Relaxed structures: In0.875Ga0.125As/In0.3125Al0.6875As0.5625Sb0.4375 on In0.375Al0.625As(001)

Each layer is strained to the substrate's lattice, and an alloy is one quasirandom cell.

Bulk In0.3125Al0.6875As0.5625Sb0.4375, strained in its (001) plane (11 Al, 9 As, 5 In and 7 Sb atoms), relaxed in r2SCAN+rVV10:
32
Lattice="8.235 0 0 0 8.235 0 0 0 12.3524" pbc="T T T"
Al 4.026 4.13 0.646
Al 0.119 4.022 0.746
Al 4.013 8.222 0.656
Al 0.129 0.083 0.761
As 2.118 0.044 2.224
As 2.108 4.079 2.214
Sb 6.158 4.163 2.156
Sb 6.146 8.198 2.174
Al 2.088 6.186 3.57
Al 2.168 2.058 3.703
Al 6.158 6.169 3.784
In 6.042 2.078 3.933
Sb 0.054 6.214 5.233
Sb 4.067 6.108 5.319
Sb 0.134 2.029 5.365
As 3.928 2.128 5.429
Al 4.009 4.037 6.938
In 4.105 0.062 7.022
In 0.094 4.17 7.059
In 8.218 8.192 7.164
Sb 6.054 4.083 8.619
As 2.202 4.195 8.559
As 6.118 0.033 8.743
As 2.097 8.152 8.652
Al 2.185 6.156 10.011
In 2.077 2.077 10.095
Al 6.04 6.25 10.142
Al 6.164 1.989 10.243
Sb 0.054 6.17 11.557
As 4.049 6.185 11.593
As 8.201 2.049 11.654
As 4.162 2.05 11.675

A superlattice of the two layers (18 Al, 36 As, 3 Ga, 27 In and 12 Sb atoms), relaxed in r2SCAN:
96
Lattice="8.235 0 0 0 8.235 0 0 0 37.2892" pbc="T T T"
In 4.052 0.054 0.707
Ga 4.046 4.057 0.71
In 0.034 4.125 0.79
In 0.047 8.215 0.789
As 6.045 4.091 2.169
As 6.147 0.011 2.262
As 2.162 4.101 2.292
As 2.074 0.007 2.392
In 6.154 2.076 3.848
In 6.128 6.147 3.805
In 2.088 6.147 3.906
In 2.069 2.08 3.953
As 8.197 6.16 5.412
As 4.153 2.057 5.514
As 8.189 2.065 5.486
As 4.14 6.17 5.479
In 4.149 4.131 7.077
In 8.198 4.142 7.056
In 4.146 8.214 7.077
In 8.196 8.201 7.059
As 2.06 -0.001 8.623
As 2.053 4.117 8.601
As 6.178 4.214 8.706
As 6.163 8.132 8.728
In 2.085 2.074 10.204
In 6.158 2.07 10.19
In 2.082 6.162 10.201
Ga 6.16 6.157 10.195
As 8.132 6.177 11.637
As 8.229 2.054 11.736
As 4.226 6.087 11.729
As 4.134 2.154 11.832
Ga 4.166 4.147 13.265
In 8.201 4.143 13.264
In 4.168 8.21 13.276
In 8.192 8.207 13.27
As 2.16 4.152 14.684
As 6.089 4.135 14.813
As 2.059 8.218 14.784
As 6.184 8.228 14.924
In 2.085 2.093 16.293
In 2.067 6.158 16.343
In 6.167 2.094 16.456
In 6.176 6.151 16.491
As 0.079 2.083 17.978
As 4.056 2.075 18.002
As 0.077 6.167 18.035
As 4.05 6.175 18.018
Al 4.006 0.01 19.342
Al 0.137 0.029 19.366
Al 0.152 4.103 19.385
Al 3.991 4.122 19.367
Sb 6.178 4.157 20.794
Sb 6.167 8.219 20.812
As 2.095 0.038 20.885
As 2.084 4.1 20.921
Al 2.088 6.203 22.257
Al 2.143 2.055 22.365
Al 6.162 6.175 22.411
In 6.067 2.087 22.589
Sb 0.04 6.221 23.892
Sb 0.136 2.029 24.047
Sb 4.087 6.112 23.974
As 3.934 2.13 24.066
Al 4.015 4.035 25.587
In 4.111 0.067 25.671
In 0.094 4.18 25.72
In 8.212 8.186 25.833
As 2.208 4.198 27.212
Sb 6.054 4.08 27.279
As 2.102 8.152 27.303
As 6.114 0.034 27.403
Al 2.188 6.158 28.665
In 2.082 2.077 28.75
Al 6.04 6.25 28.794
Al 6.167 1.985 28.902
Sb 0.055 6.171 30.212
As 4.052 6.187 30.241
As 4.167 2.043 30.331
As 8.204 2.04 30.311
Al 4.039 4.133 31.636
Al 0.116 4.017 31.744
Al 4.014 8.214 31.666
Al 0.135 0.078 31.779
As 2.127 0.039 33.246
As 2.118 4.076 33.185
Sb 6.158 4.167 33.16
Sb 6.145 8.184 33.185
Al 2.092 6.153 34.563
Al 2.188 2.085 34.696
Al 6.163 6.161 34.808
In 6.009 2.074 34.927
Sb 0.075 6.17 36.238
Sb 0.128 2.054 36.302
Sb 4.054 6.084 36.331
As 3.925 2.152 36.454
